Relaxed crystal structures

CuGaSiSe4 (I-4), relaxed in r2SCAN+rVV10:
{"group": "I-4", "cell": {"a": 5.283, "c": 11.166}, "sites": [["Si", "2a", 0, 0, 0], ["Ga", "2b", 0, 0, 0.5], ["Cu", "2c", 0, 0.5, 0.25], ["Se", "8g", 0.2229, 0.2537, 0.8698]]}

YCuSiSe4 (I-4), relaxed in r2SCAN+rVV10:
{"group": "I-4", "cell": {"a": 6.539, "c": 7.457}, "sites": [["Si", "2a", 0, 0, 0], ["Y", "2b", 0, 0, 0.5], ["Cu", "2c", 0, 0.5, 0.25], ["Se", "8g", 0.2018, 0.1976, 0.1754]]}

LaCuSiSe4 (I-4), relaxed in r2SCAN+rVV10:
{"group": "I-4", "cell": {"a": 6.624, "c": 7.781}, "sites": [["Si", "2a", 0, 0, 0], ["La", "2b", 0, 0, 0.5], ["Cu", "2c", 0, 0.5, 0.25], ["Se", "8g", 0.1948, 0.1997, 0.1691]]}

CuZnVSe4 (I-4), relaxed in r2SCAN+rVV10:
{"group": "I-4", "cell": {"a": 5.424, "c": 10.755}, "sites": [["V", "2a", 0, 0, 0], ["Zn", "2b", 0, 0, 0.5], ["Cu", "2c", 0, 0.5, 0.25], ["Se", "8g", 0.2259, 0.2488, 0.8702]]}

CuGaSiSe4 (I-4), relaxed in r2SCAN+rVV10:
{"group": "I-4", "cell": {"a": 5.422, "c": 10.626}, "sites": [["Cu", "2a", 0, 0, 0], ["Si", "2b", 0, 0, 0.5], ["Ga", "2c", 0, 0.5, 0.25], ["Se", "8g", 0.2429, 0.2763, 0.8718]]}

CuScSiSe4 (I-4), relaxed in r2SCAN+rVV10:
{"group": "I-4", "cell": {"a": 5.451, "c": 11.297}, "sites": [["Cu", "2a", 0, 0, 0], ["Si", "2b", 0, 0, 0.5], ["Sc", "2c", 0, 0.5, 0.25], ["Se", "8g", 0.2382, 0.2864, 0.8799]]}
